Relaxed structures: P-3m1 PtTe2(0001) on Fm-3m GeTe(111)

2 cells of PtTe2(0001) on 2 of GeTe(111), with [11-20] along [10-1]; the film is strained by +4.0% and +4.0% in the plane and −5.7% along its normal. The learned potential PET-MAD placed the film on the substrate, for up to three pairs of terminations. DFT then relaxed up to 6 Å on each side of the interface, with the rest of the substrate held and the rest of the film rigid, and the same atoms of each slab alone.

The interface (14 Ge, 6 Pt and 26 Te atoms), relaxed in r2SCAN+rVV10:
46
Lattice="4.2036 0 0 0 7.2808 0 0 0 51.84" pbc="T T F"
Ge 2.116 6.057 6.774
Te 0.015 4.823 8.145
Te 2.106 1.146 8.164
Ge 0.008 0.042 9.699
Ge 2.106 3.708 10.217
Te 0.004 2.41 11.681
Te 2.103 6.015 11.767
Ge 2.102 1.214 13.449
Ge 0 4.854 13.449
Te 0 0 15.165
Te 2.102 3.64 15.165
Ge 0 2.427 16.881
Ge 2.102 6.067 16.881
Te 2.102 1.214 18.597
Te 0 4.854 18.597
Ge 0 0 20.313
Ge 2.102 3.64 20.313
Te 0 2.427 22.029
Te 2.102 6.067 22.029
Ge 2.102 1.214 23.745
Ge 0 4.854 23.745
Te 2.095 3.682 25.426
Te 4.195 0.041 25.472
Ge 2.123 6.01 26.983
Ge 4.194 2.404 27.395
Te 2.088 1.258 28.941
Te 4.185 4.935 28.887
Ge 2.106 3.628 30.253
Te 4.157 2.609 32.268
Te 2.062 6.21 32.287
Pt 2.067 1.344 33.612
Pt 4.163 5.003 33.592
Te 4.171 0.126 34.872
Te 2.06 3.776 34.88
Te 4.164 2.554 37.307
Te 2.062 6.195 37.307
Pt 2.061 1.342 38.585
Pt 4.162 4.982 38.585
Te 4.163 0.127 39.864
Te 2.061 3.768 39.864
Te 4.16 2.547 42.383
Te 2.058 6.187 42.383
Pt 2.059 1.333 43.665
Pt 4.16 4.974 43.665
Te 4.161 0.118 44.956
Te 2.059 3.759 44.956

The slab of Fm-3m GeTe(111) alone (14 Ge and 14 Te atoms), relaxed in r2SCAN+rVV10:
28
Lattice="4.2036 0 0 0 7.2808 0 0 0 38.4" pbc="T T F"
Ge 2.116 6.057 7.385
Te 2.106 1.146 8.775
Te 0.015 4.823 8.757
Ge 0.008 0.042 10.31
Ge 2.106 3.708 10.828
Te 0.004 2.41 12.293
Te 2.103 6.015 12.378
Ge 2.102 1.214 14.06
Ge 0 4.854 14.06
Te 0 0 15.776
Te 2.102 3.64 15.776
Ge 0 2.427 17.492
Ge 2.102 6.067 17.492
Te 2.102 1.214 19.208
Te 0 4.854 19.208
Ge 0 0 20.924
Ge 2.102 3.64 20.924
Te 0 2.427 22.64
Te 2.102 6.067 22.64
Ge 2.102 1.214 24.356
Ge 0 4.854 24.356
Te 4.202 0.048 26.083
Te 2.101 3.675 26.055
Ge 2.104 6.033 27.551
Ge 4.2 2.389 28.02
Te 2.099 1.265 29.573
Te 4.199 4.909 29.552
Ge 2.098 3.638 30.886

The strained slab of P-3m1 PtTe2(0001) alone (6 Pt and 12 Te atoms), relaxed in r2SCAN+rVV10:
18
Lattice="4.2036 0 0 0 7.2808 0 0 0 25.92" pbc="T T F"
Te 4.15 2.575 6.587
Te 2.049 6.215 6.587
Pt 2.049 1.362 7.88
Pt 4.151 5.002 7.881
Te 4.15 0.15 9.159
Te 2.048 3.789 9.158
Te 4.159 2.577 11.684
Te 2.057 6.218 11.684
Pt 2.056 1.365 12.962
Pt 4.157 5.005 12.962
Te 4.158 0.15 14.242
Te 2.057 3.791 14.242
Te 4.155 2.57 16.76
Te 2.054 6.21 16.76
Pt 2.054 1.356 18.043
Pt 4.155 4.997 18.043
Te 4.156 0.141 19.334
Te 2.054 3.782 19.334
